Relaxed surfaces of Rh2Ni17O20 (P-1)

Miller indices refer to the conventional cell with roughly a = 5.1 Å, b = 5.2 Å, c = 14.2 Å, alpha = 93.5°, beta = 93.5°, gamma = 80.4°. A slab's termination, or an adsorbate's site, needn't be the most stable one. Unless it was free, the lattice is the bulk crystal's, which may come from another functional.

A (213) slab with H2O added as an adsorbate (H2Ni68O81Rh8, net moment 8 μB), relaxed in r2SCAN+U with the first 39 atoms held:
159
Lattice="10.7145 0 0 -3.3491 16.4404 0 0 0 20.9052" pbc="T T F"
O 4.986 7.388 5.725
Rh 2.948 6.969 5.943
Ni 0.328 8.614 6.025
Ni 2.021 0.38 6.107
O 4.095 0.8 6.082
Ni 6.145 1.202 6.101
O 8.145 1.611 6.078
Ni 10.247 1.982 6.1
O 1.618 2.423 6.085
Ni 3.633 2.816 6.1
O 5.664 3.34 6.067
Ni 7.842 3.747 6.079
O 9.856 3.9 6.08
Ni 1.057 4.479 6.07
O 3.17 4.889 6.092
Rh 5.228 5.417 6.055
O 7.165 5.739 6.085
O 0.986 6.612 6.124
Ni 7.013 7.822 6.084
O 8.992 8.402 6.128
O 2.495 9.012 6.07
O 6.527 9.878 6.087
Ni 8.6 10.342 6.116
O -0.012 10.705 6.105
Ni 2.02 11.106 6.115
O 4.055 11.512 6.086
Ni 6.114 11.924 6.127
O 8.179 12.345 6.114
Ni -0.465 12.738 6.129
O 1.586 13.146 6.102
Ni 3.64 13.558 6.117
O 5.69 13.964 6.097
Ni 7.753 14.373 6.12
O -0.894 14.78 6.099
Ni 1.159 15.19 6.115
O 3.206 15.6 6.088
Ni 5.265 16.011 6.108
O 7.33 16.396 6.089
Ni 4.527 9.444 6.151
O 5.285 5.206 8.035
O 0.382 8.582 8.007
Ni 8.187 1.628 8.136
Ni 1.585 2.424 8.142
Ni 5.708 3.243 8.13
O 7.763 3.686 8.133
Ni 9.802 4.091 8.095
O 1.151 4.516 8.131
Ni 7.344 5.754 8.099
Rh 0.756 6.569 8.143
O 7.079 7.824 8.15
Ni 6.504 9.842 8.14
O 2.016 0.382 8.162
Ni 4.07 0.798 8.153
O 6.124 1.209 8.153
O 10.25 2.014 8.171
O 3.628 2.851 8.151
Ni 3.234 4.936 8.163
O 2.713 6.94 8.224
Rh -1.667 8.229 8.152
Ni 2.46 9.002 8.152
O 4.453 9.568 8.178
O -2.066 10.271 8.202
Ni -0.025 10.65 8.195
O 1.986 11.074 8.17
Ni 4.056 11.526 8.159
O 6.129 11.924 8.189
Ni 8.17 12.329 8.187
O -0.481 12.711 8.186
Ni 1.574 13.134 8.171
O 3.625 13.56 8.18
Ni 5.691 13.961 8.168
O 7.755 14.367 8.181
Ni -0.906 14.773 8.165
O 1.147 15.188 8.171
Ni 3.205 15.602 8.157
O 5.26 16.015 8.162
Ni 7.321 16.412 8.161
O 9.399 6.195 8.263
O 4.069 0.806 10.243
Ni 6.121 1.219 10.247
O 8.174 1.628 10.233
Ni 10.238 2.032 10.244
O 1.59 2.434 10.234
Ni 3.641 2.857 10.241
O 5.695 3.289 10.226
Ni 7.76 3.664 10.224
O 9.8 4.07 10.224
O 3.236 4.919 10.243
Ni 5.241 5.346 10.234
O 7.272 5.723 10.211
O 0.764 6.423 10.238
O 2.505 9.048 10.187
O 6.532 9.799 10.153
Ni 1.969 11.051 10.25
O 5.679 13.98 10.243
Ni 2.009 0.391 10.254
Ni 1.158 4.466 10.253
Ni 9.431 6.154 10.272
Ni 2.755 6.991 10.257
Rh 6.886 7.77 10.259
O 8.853 8.173 10.265
Rh 4.462 9.424 10.268
Ni 8.604 10.245 10.322
O 4.065 11.474 10.285
Ni 6.127 11.903 10.317
O 8.162 12.309 10.28
Ni -0.491 12.739 10.278
O 1.589 13.144 10.263
Ni 3.628 13.569 10.269
Ni 7.743 14.367 10.274
O -0.909 14.784 10.262
Ni 1.144 15.193 10.258
O 3.198 15.612 10.252
Ni 5.259 16.022 10.251
O 7.32 16.421 10.252
O 4.839 7.405 10.4
O -0.072 10.773 10.37
O 2.008 0.396 12.326
Ni 4.056 0.805 12.298
O 6.109 1.214 12.315
Ni 8.176 1.622 12.292
O 10.24 2.03 12.317
Ni 1.576 2.436 12.296
O 3.631 2.848 12.312
Ni 5.682 3.255 12.283
O 7.751 3.649 12.3
Ni 9.816 4.068 12.284
O 1.162 4.48 12.328
Ni 3.198 4.886 12.296
O 5.23 5.289 12.306
Ni 7.331 5.652 12.294
O 9.4 6.112 12.325
Ni 0.691 6.545 12.262
O 2.728 6.982 12.343
O 6.939 7.594 12.286
Ni 8.923 8.17 12.312
O 4.23 9.386 12.286
O 2.05 11.1 12.324
Ni 4.15 11.524 12.343
O 6.067 12.099 12.338
Ni 8.075 12.262 12.325
O -0.452 12.661 12.342
Ni 1.581 13.18 12.312
O 3.595 13.575 12.329
Ni 5.678 14.017 12.312
O -2.931 14.386 12.336
Ni -0.931 14.799 12.311
O 1.118 15.195 12.332
Ni 3.192 15.616 12.305
O 5.25 16.04 12.325
Ni 7.314 16.426 12.304
Ni 4.888 7.377 12.383
O -1.958 10.272 12.361
Rh -0.018 10.618 12.4
Rh 2.277 9.025 12.463
O 0.228 8.564 12.717
H 0.056 9.415 14.356
O -0.09 10.381 14.518
H -1.039 10.458 14.689

A (213) slab with H2O added as an adsorbate (H2Ni68O81Rh8, net moment 8 μB), relaxed in r2SCAN+U with the first 39 atoms held:
159
Lattice="10.7145 0 0 -3.3491 16.4404 0 0 0 20.9052" pbc="T T F"
O 4.986 7.388 5.725
Rh 2.948 6.969 5.943
Ni 0.328 8.614 6.025
Ni 2.021 0.38 6.107
O 4.095 0.8 6.082
Ni 6.145 1.202 6.101
O 8.145 1.611 6.078
Ni 10.247 1.982 6.1
O 1.618 2.423 6.085
Ni 3.633 2.816 6.1
O 5.664 3.34 6.067
Ni 7.842 3.747 6.079
O 9.856 3.9 6.08
Ni 1.057 4.479 6.07
O 3.17 4.889 6.092
Rh 5.228 5.417 6.055
O 7.165 5.739 6.085
O 0.986 6.612 6.124
Ni 7.013 7.822 6.084
O 8.992 8.402 6.128
O 2.495 9.012 6.07
O 6.527 9.878 6.087
Ni 8.6 10.342 6.116
O -0.012 10.705 6.105
Ni 2.02 11.106 6.115
O 4.055 11.512 6.086
Ni 6.114 11.924 6.127
O 8.179 12.345 6.114
Ni -0.465 12.738 6.129
O 1.586 13.146 6.102
Ni 3.64 13.558 6.117
O 5.69 13.964 6.097
Ni 7.753 14.373 6.12
O -0.894 14.78 6.099
Ni 1.159 15.19 6.115
O 3.206 15.6 6.088
Ni 5.265 16.011 6.108
O 7.33 16.396 6.089
Ni 4.527 9.444 6.151
O 5.285 5.206 8.035
O 0.38 8.588 8.009
Ni 8.187 1.627 8.136
Ni 1.585 2.424 8.142
Ni 5.708 3.243 8.131
O 7.763 3.686 8.132
Ni 9.801 4.09 8.095
O 1.151 4.519 8.13
Ni 7.343 5.753 8.1
Rh 0.756 6.57 8.144
O 7.078 7.823 8.15
Ni 6.502 9.84 8.14
O 2.016 0.382 8.161
Ni 4.07 0.798 8.153
O 6.124 1.209 8.153
O 10.25 2.014 8.17
O 3.627 2.851 8.151
Ni 3.235 4.936 8.164
O 2.713 6.941 8.225
Rh -1.668 8.226 8.153
Ni 2.463 9 8.152
O 4.453 9.568 8.176
O -2.056 10.271 8.204
Ni -0.025 10.647 8.175
O 1.98 11.073 8.168
Ni 4.06 11.527 8.159
O 6.132 11.923 8.194
Ni 8.17 12.33 8.195
O -0.48 12.705 8.188
Ni 1.574 13.136 8.17
O 3.626 13.559 8.179
Ni 5.692 13.959 8.171
O 7.755 14.365 8.181
Ni -0.907 14.773 8.166
O 1.145 15.188 8.17
Ni 3.205 15.602 8.157
O 5.259 16.012 8.162
Ni 7.32 16.411 8.161
O 9.399 6.195 8.262
O 4.068 0.807 10.241
Ni 6.121 1.22 10.247
O 8.173 1.627 10.231
Ni 10.238 2.032 10.244
O 1.59 2.435 10.233
Ni 3.641 2.857 10.241
O 5.695 3.289 10.225
Ni 7.76 3.663 10.224
O 9.8 4.069 10.224
O 3.236 4.919 10.243
Ni 5.241 5.345 10.236
O 7.273 5.722 10.212
O 0.765 6.424 10.238
O 2.505 9.051 10.188
O 6.533 9.799 10.154
Ni 1.98 11.055 10.244
O 5.677 13.973 10.248
O 3.197 15.613 10.249
O 7.318 16.423 10.248
Ni 2.008 0.391 10.254
Ni 1.159 4.465 10.253
Ni 9.432 6.15 10.272
Ni 2.756 6.991 10.259
Rh 6.886 7.767 10.262
O 8.855 8.167 10.261
Rh 4.462 9.423 10.27
Ni 8.587 10.242 10.32
O 4.066 11.474 10.278
Ni 6.133 11.9 10.334
O 8.166 12.308 10.3
Ni -0.493 12.748 10.283
O 1.589 13.141 10.258
Ni 3.628 13.572 10.268
Ni 7.741 14.365 10.28
O -0.908 14.785 10.261
Ni 1.143 15.195 10.258
Ni 5.259 16.021 10.251
O 4.839 7.405 10.404
O -0.07 10.782 10.375
O 2.01 0.398 12.323
Ni 4.054 0.805 12.298
O 6.108 1.215 12.313
Ni 8.175 1.621 12.292
O 10.239 2.03 12.316
Ni 1.576 2.435 12.296
O 3.63 2.847 12.31
Ni 5.681 3.254 12.283
O 7.751 3.647 12.299
Ni 9.817 4.065 12.285
O 1.163 4.479 12.327
Ni 3.198 4.884 12.298
O 5.23 5.287 12.307
Ni 7.331 5.648 12.296
O 9.407 6.107 12.325
Ni 0.695 6.54 12.263
O 2.728 6.976 12.344
O 6.941 7.589 12.289
Ni 8.935 8.149 12.319
O 4.234 9.379 12.29
O -1.93 10.208 12.335
O 2.049 11.101 12.318
Ni 4.118 11.526 12.332
O -0.428 12.645 12.337
Ni 1.574 13.182 12.31
O 3.584 13.582 12.327
Ni 5.672 14.024 12.316
O 7.775 14.405 12.327
Ni -0.935 14.797 12.315
O 1.113 15.198 12.329
Ni 3.187 15.618 12.305
O 5.246 16.041 12.322
Ni 7.315 16.427 12.303
Ni 4.889 7.374 12.387
Rh 0.001 10.563 12.354
O 6.024 12.091 12.367
Ni 8.128 12.279 12.391
Rh 2.277 9.017 12.471
O 0.246 8.594 12.695
H 6.787 11.762 14.03
H 8.024 10.918 14.345
O 7.697 11.827 14.403

A (213) slab with H2O added as an adsorbate (H2Ni68O81Rh8, net moment 8 μB), relaxed in r2SCAN+U with the first 39 atoms held:
159
Lattice="10.7145 0 0 -3.3491 16.4404 0 0 0 20.9052" pbc="T T F"
O 4.986 7.388 5.725
Rh 2.948 6.969 5.943
Ni 0.328 8.614 6.025
Ni 2.021 0.38 6.107
O 4.095 0.8 6.082
Ni 6.145 1.202 6.101
O 8.145 1.611 6.078
Ni 10.247 1.982 6.1
O 1.618 2.423 6.085
Ni 3.633 2.816 6.1
O 5.664 3.34 6.067
Ni 7.842 3.747 6.079
O 9.856 3.9 6.08
Ni 1.057 4.479 6.07
O 3.17 4.889 6.092
Rh 5.228 5.417 6.055
O 7.165 5.739 6.085
O 0.986 6.612 6.124
Ni 7.013 7.822 6.084
O 8.992 8.402 6.128
O 2.495 9.012 6.07
O 6.527 9.878 6.087
Ni 8.6 10.342 6.116
O -0.012 10.705 6.105
Ni 2.02 11.106 6.115
O 4.055 11.512 6.086
Ni 6.114 11.924 6.127
O 8.179 12.345 6.114
Ni -0.465 12.738 6.129
O 1.586 13.146 6.102
Ni 3.64 13.558 6.117
O 5.69 13.964 6.097
Ni 7.753 14.373 6.12
O -0.894 14.78 6.099
Ni 1.159 15.19 6.115
O 3.206 15.6 6.088
Ni 5.265 16.011 6.108
O 7.33 16.396 6.089
Ni 4.527 9.444 6.151
O 5.285 5.205 8.035
O 0.379 8.588 8.009
Ni 8.187 1.627 8.136
Ni 1.585 2.424 8.142
Ni 5.708 3.242 8.13
O 7.763 3.686 8.132
Ni 9.801 4.091 8.095
O 1.15 4.519 8.13
Ni 7.342 5.753 8.1
Rh 0.754 6.57 8.143
O 7.077 7.824 8.15
Ni 6.499 9.84 8.14
O 2.017 0.382 8.161
Ni 4.071 0.798 8.153
O 6.124 1.209 8.152
O 10.25 2.014 8.171
O 3.627 2.851 8.151
Ni 3.234 4.936 8.163
O 2.711 6.94 8.224
Rh -1.67 8.227 8.153
Ni 2.462 9.001 8.153
O 4.452 9.571 8.181
O -2.057 10.271 8.201
Ni -0.024 10.648 8.176
O 1.98 11.073 8.17
Ni 4.059 11.528 8.165
O 6.13 11.923 8.193
Ni 8.169 12.33 8.188
O -0.479 12.705 8.186
Ni 1.576 13.136 8.171
O 3.627 13.559 8.18
Ni 5.693 13.959 8.171
O 7.756 14.366 8.18
Ni -0.906 14.774 8.164
O 1.147 15.188 8.17
Ni 3.207 15.602 8.158
O 5.261 16.012 8.162
Ni 7.321 16.412 8.161
O 9.397 6.195 8.264
O 4.07 0.806 10.242
Ni 6.123 1.219 10.247
O 8.175 1.627 10.232
Ni 10.238 2.032 10.244
O 1.59 2.435 10.233
Ni 3.641 2.857 10.241
O 5.695 3.287 10.225
Ni 7.76 3.663 10.224
O 9.799 4.07 10.224
O 3.233 4.917 10.242
Ni 5.239 5.342 10.234
O 7.27 5.722 10.211
O 0.761 6.423 10.237
O 2.503 9.048 10.187
O 6.53 9.798 10.153
Ni 1.983 11.056 10.248
O 5.686 13.972 10.249
O 3.201 15.614 10.248
O 7.322 16.421 10.25
Ni 2.011 0.392 10.254
Ni 1.156 4.466 10.253
Ni 9.428 6.154 10.274
Ni 2.751 6.99 10.258
Rh 6.883 7.767 10.261
O 8.85 8.171 10.265
Rh 4.459 9.421 10.273
Ni 8.586 10.241 10.314
O 4.066 11.474 10.299
Ni 6.128 11.897 10.334
O 8.167 12.309 10.276
Ni -0.488 12.751 10.278
O 1.587 13.143 10.261
Ni 3.633 13.567 10.274
Ni 7.746 14.368 10.275
O -0.906 14.786 10.258
Ni 1.148 15.195 10.258
Ni 5.262 16.02 10.251
O 4.835 7.399 10.394
O -0.074 10.786 10.375
O 2.013 0.398 12.324
Ni 4.059 0.804 12.298
O 6.111 1.214 12.314
Ni 8.178 1.62 12.292
O 10.24 2.03 12.316
Ni 1.576 2.435 12.296
O 3.63 2.846 12.311
Ni 5.682 3.252 12.283
O 7.751 3.648 12.299
Ni 9.815 4.067 12.286
O 1.158 4.478 12.327
Ni 3.193 4.882 12.297
O 5.227 5.283 12.305
Ni 7.33 5.65 12.296
O 9.4 6.114 12.326
Ni 0.685 6.543 12.261
O 2.714 6.971 12.344
O 6.934 7.59 12.288
Ni 8.916 8.17 12.327
O 4.229 9.347 12.292
O -1.956 10.255 12.331
O 2.023 11.094 12.306
Ni 8.126 12.269 12.325
O -0.446 12.653 12.343
Ni 1.587 13.179 12.313
O 3.599 13.591 12.318
Ni 5.688 14.02 12.316
O -2.92 14.395 12.335
Ni -0.923 14.8 12.311
O 1.12 15.195 12.329
Ni 3.196 15.615 12.304
O 5.256 16.04 12.322
Ni 7.32 16.428 12.304
Ni 4.879 7.36 12.377
Rh -0.017 10.574 12.356
Ni 4.126 11.521 12.4
O 6.122 12.102 12.366
Rh 2.262 9.014 12.469
O 0.225 8.602 12.684
H 5.555 11.505 14.036
O 4.668 11.311 14.42
H 4.652 10.351 14.514

A (213) slab with H2O added as an adsorbate (H2Ni68O81Rh8, net moment 7.9 μB), relaxed in r2SCAN+U with the first 39 atoms held:
159
Lattice="10.7145 0 0 -3.3491 16.4404 0 0 0 20.9052" pbc="T T F"
O 4.986 7.388 5.725
Rh 2.948 6.969 5.943
Ni 0.328 8.614 6.025
Ni 2.021 0.38 6.107
O 4.095 0.8 6.082
Ni 6.145 1.202 6.101
O 8.145 1.611 6.078
Ni 10.247 1.982 6.1
O 1.618 2.423 6.085
Ni 3.633 2.816 6.1
O 5.664 3.34 6.067
Ni 7.842 3.747 6.079
O 9.856 3.9 6.08
Ni 1.057 4.479 6.07
O 3.17 4.889 6.092
Rh 5.228 5.417 6.055
O 7.165 5.739 6.085
O 0.986 6.612 6.124
Ni 7.013 7.822 6.084
O 8.992 8.402 6.128
O 2.495 9.012 6.07
O 6.527 9.878 6.087
Ni 8.6 10.342 6.116
O -0.012 10.705 6.105
Ni 2.02 11.106 6.115
O 4.055 11.512 6.086
Ni 6.114 11.924 6.127
O 8.179 12.345 6.114
Ni -0.465 12.738 6.129
O 1.586 13.146 6.102
Ni 3.64 13.558 6.117
O 5.69 13.964 6.097
Ni 7.753 14.373 6.12
O -0.894 14.78 6.099
Ni 1.159 15.19 6.115
O 3.206 15.6 6.088
Ni 5.265 16.011 6.108
O 7.33 16.396 6.089
Ni 4.527 9.444 6.151
O 5.285 5.205 8.035
O 0.382 8.577 8.006
Ni 8.186 1.626 8.136
Ni 1.584 2.422 8.142
Ni 5.707 3.241 8.13
O 7.763 3.686 8.133
Ni 9.801 4.089 8.096
O 1.15 4.515 8.133
Ni 7.345 5.751 8.099
Rh 0.754 6.57 8.146
Ni 6.508 9.845 8.138
O 2.016 0.384 8.162
Ni 4.07 0.796 8.153
O 6.124 1.209 8.153
O 10.249 2.015 8.172
O 3.628 2.851 8.151
Ni 3.233 4.934 8.163
O 2.709 6.938 8.226
O 7.084 7.821 8.152
Rh -1.663 8.228 8.152
Ni 2.456 9.005 8.153
O 4.453 9.563 8.18
O -2.079 10.264 8.194
Ni -0.026 10.659 8.207
O 1.994 11.075 8.167
Ni 4.055 11.525 8.16
O 6.128 11.923 8.188
Ni 8.171 12.331 8.186
O -0.485 12.724 8.176
Ni 1.573 13.132 8.171
O 3.626 13.559 8.179
Ni 5.691 13.961 8.168
O 7.753 14.368 8.18
Ni -0.907 14.773 8.164
O 1.147 15.189 8.171
Ni 3.205 15.6 8.157
O 5.259 16.015 8.162
Ni 7.32 16.411 8.161
O 9.398 6.193 8.27
O 4.068 0.804 10.243
Ni 6.12 1.215 10.246
O 8.173 1.627 10.233
Ni 10.237 2.028 10.244
O 1.589 2.432 10.234
Ni 3.64 2.851 10.24
O 5.695 3.285 10.225
Ni 7.759 3.66 10.222
O 9.8 4.07 10.228
O 3.234 4.914 10.243
Ni 5.24 5.339 10.23
O 7.271 5.72 10.211
O 2.506 9.038 10.19
O 6.529 9.791 10.15
O 5.677 13.98 10.242
Ni 2.009 0.387 10.254
Ni 1.156 4.462 10.251
Ni 9.43 6.155 10.282
O 0.761 6.427 10.256
Ni 2.751 6.986 10.262
Rh 6.884 7.768 10.253
O 8.855 8.168 10.275
Rh 4.466 9.422 10.261
Ni 8.624 10.253 10.315
O -0.077 10.785 10.304
Ni 1.958 11.046 10.253
O 4.069 11.466 10.283
Ni 6.127 11.904 10.316
O 8.157 12.311 10.278
Ni -0.491 12.738 10.27
O 1.593 13.145 10.264
Ni 3.626 13.568 10.268
Ni 7.743 14.364 10.275
O -0.91 14.785 10.265
Ni 1.143 15.189 10.259
O 3.198 15.612 10.252
Ni 5.258 16.019 10.25
O 7.319 16.42 10.252
O 4.836 7.4 10.392
O 2.007 0.391 12.326
Ni 4.056 0.796 12.299
O 6.109 1.21 12.314
Ni 8.174 1.613 12.293
O 10.238 2.025 12.317
Ni 1.575 2.421 12.296
O 3.631 2.84 12.311
Ni 5.682 3.244 12.282
O 7.75 3.643 12.299
Ni 9.806 4.054 12.286
O 1.161 4.461 12.33
Ni 3.207 4.871 12.296
O 5.234 5.28 12.303
Ni 7.326 5.642 12.293
O 9.396 6.117 12.337
Ni 0.706 6.471 12.289
O 6.917 7.585 12.28
Ni 8.848 8.194 12.324
O 4.258 9.391 12.271
O -1.965 10.27 12.341
O 2.063 11.096 12.322
Ni 4.146 11.539 12.344
O 6.064 12.099 12.334
Ni 8.07 12.249 12.329
O -0.45 12.65 12.33
Ni 1.581 13.169 12.318
O 3.594 13.578 12.327
Ni 5.679 14.015 12.313
O -2.929 14.383 12.336
Ni -0.932 14.795 12.314
O 1.114 15.19 12.333
Ni 3.19 15.61 12.306
O 5.249 16.037 12.324
Ni 7.313 16.418 12.305
O 2.731 6.956 12.353
Ni 4.88 7.358 12.378
Rh -0.027 10.65 12.425
Rh 2.338 9.031 12.472
O 0.224 8.534 12.786
H 0.157 8.813 13.743
O 0.013 10.437 14.405
H -0.879 10.616 14.726

A (213) slab with H2O added as an adsorbate (H2Ni68O81Rh8, net moment 6 μB), relaxed in r2SCAN+U with the first 39 atoms held:
159
Lattice="10.7145 0 0 -3.3491 16.4404 0 0 0 20.9052" pbc="T T F"
O 4.986 7.388 5.725
Rh 2.948 6.969 5.943
Ni 0.328 8.614 6.025
Ni 2.021 0.38 6.107
O 4.095 0.8 6.082
Ni 6.145 1.202 6.101
O 8.145 1.611 6.078
Ni 10.247 1.982 6.1
O 1.618 2.423 6.085
Ni 3.633 2.816 6.1
O 5.664 3.34 6.067
Ni 7.842 3.747 6.079
O 9.856 3.9 6.08
Ni 1.057 4.479 6.07
O 3.17 4.889 6.092
Rh 5.228 5.417 6.055
O 7.165 5.739 6.085
O 0.986 6.612 6.124
Ni 7.013 7.822 6.084
O 8.992 8.402 6.128
O 2.495 9.012 6.07
O 6.527 9.878 6.087
Ni 8.6 10.342 6.116
O -0.012 10.705 6.105
Ni 2.02 11.106 6.115
O 4.055 11.512 6.086
Ni 6.114 11.924 6.127
O 8.179 12.345 6.114
Ni -0.465 12.738 6.129
O 1.586 13.146 6.102
Ni 3.64 13.558 6.117
O 5.69 13.964 6.097
Ni 7.753 14.373 6.12
O -0.894 14.78 6.099
Ni 1.159 15.19 6.115
O 3.206 15.6 6.088
Ni 5.265 16.011 6.108
O 7.33 16.396 6.089
Ni 4.527 9.444 6.151
O 5.286 5.205 8.032
O 0.393 8.591 8.013
Ni 8.187 1.627 8.136
Ni 1.586 2.424 8.142
O 3.629 2.852 8.148
Ni 5.711 3.241 8.13
O 7.766 3.686 8.132
Ni 9.803 4.091 8.096
O 1.155 4.522 8.128
Ni 7.346 5.751 8.099
Rh 0.757 6.573 8.146
O 7.084 7.823 8.144
Ni 6.497 9.838 8.131
O 2.016 0.384 8.16
Ni 4.071 0.797 8.153
O 6.124 1.208 8.152
O 10.251 2.016 8.17
Ni 3.239 4.934 8.162
O 2.717 6.955 8.232
Rh -1.665 8.23 8.154
Ni 2.456 8.998 8.156
O 4.429 9.56 8.178
O -2.061 10.273 8.198
Ni -0.032 10.652 8.184
O 1.979 11.054 8.181
Ni 4.053 11.524 8.164
O 6.124 11.92 8.186
Ni 8.166 12.332 8.188
O -0.482 12.707 8.183
Ni 1.572 13.133 8.172
O 3.621 13.555 8.179
Ni 5.688 13.961 8.168
O 7.752 14.367 8.178
Ni -0.909 14.775 8.164
O 1.145 15.186 8.169
Ni 3.204 15.601 8.158
O 5.258 16.014 8.16
Ni 7.319 16.413 8.161
O 9.405 6.197 8.265
O 6.529 9.791 10.129
O 4.07 0.806 10.24
Ni 6.123 1.217 10.247
O 8.175 1.628 10.231
Ni 10.239 2.032 10.244
O 1.593 2.434 10.231
Ni 3.646 2.852 10.24
O 5.701 3.286 10.223
Ni 7.766 3.662 10.224
O 9.806 4.072 10.222
O 3.246 4.911 10.236
Ni 5.254 5.341 10.238
O 7.284 5.72 10.21
O 0.78 6.422 10.234
O 5.672 13.981 10.239
O 3.196 15.611 10.248
O 7.317 16.423 10.249
Ni 2.008 0.392 10.254
Ni 1.163 4.462 10.253
Ni 9.439 6.158 10.276
Ni 2.778 6.964 10.26
Rh 6.897 7.765 10.255
O 8.862 8.173 10.261
Rh 4.485 9.424 10.275
Ni 8.582 10.25 10.315
Ni 1.966 11.063 10.268
O 4.064 11.469 10.282
Ni 6.119 11.908 10.319
O 8.155 12.315 10.276
Ni -0.504 12.76 10.278
O 1.581 13.143 10.257
Ni 3.625 13.567 10.272
Ni 7.736 14.37 10.276
O -0.915 14.794 10.253
Ni 1.142 15.195 10.259
Ni 5.256 16.022 10.251
O 4.845 7.398 10.405
O 2.515 9.041 10.363
O -0.084 10.797 10.38
Ni 0.69 6.552 12.25
O 2.007 0.397 12.324
Ni 4.056 0.799 12.297
O 6.111 1.214 12.313
Ni 8.178 1.619 12.292
O 10.241 2.029 12.316
Ni 1.577 2.431 12.295
O 3.636 2.843 12.31
Ni 5.691 3.25 12.282
O 7.76 3.647 12.299
Ni 9.824 4.068 12.284
O 1.168 4.476 12.325
Ni 3.21 4.871 12.29
O 5.245 5.28 12.309
Ni 7.35 5.65 12.294
O 9.414 6.116 12.325
O 6.961 7.589 12.282
Ni 8.93 8.205 12.325
O 4.31 9.384 12.299
O -2.016 10.273 12.331
O 2.041 11.07 12.313
O 6.051 12.099 12.332
Ni 8.055 12.252 12.334
O -0.471 12.722 12.342
Ni 1.571 13.17 12.309
O 3.581 13.57 12.327
Ni 5.667 14.014 12.313
O 7.766 14.393 12.332
Ni -0.939 14.792 12.309
O 1.121 15.198 12.327
Ni 3.187 15.61 12.305
O 5.244 16.039 12.323
Ni 7.311 16.423 12.304
O 2.744 6.942 12.363
Ni 4.928 7.376 12.387
Rh 2.347 8.988 12.395
Rh -0.083 10.656 12.37
Ni 4.139 11.502 12.351
O 0.244 8.617 12.685
H 1.096 8.696 14.249
O 2.05 8.86 14.493
H 2.406 7.995 14.736
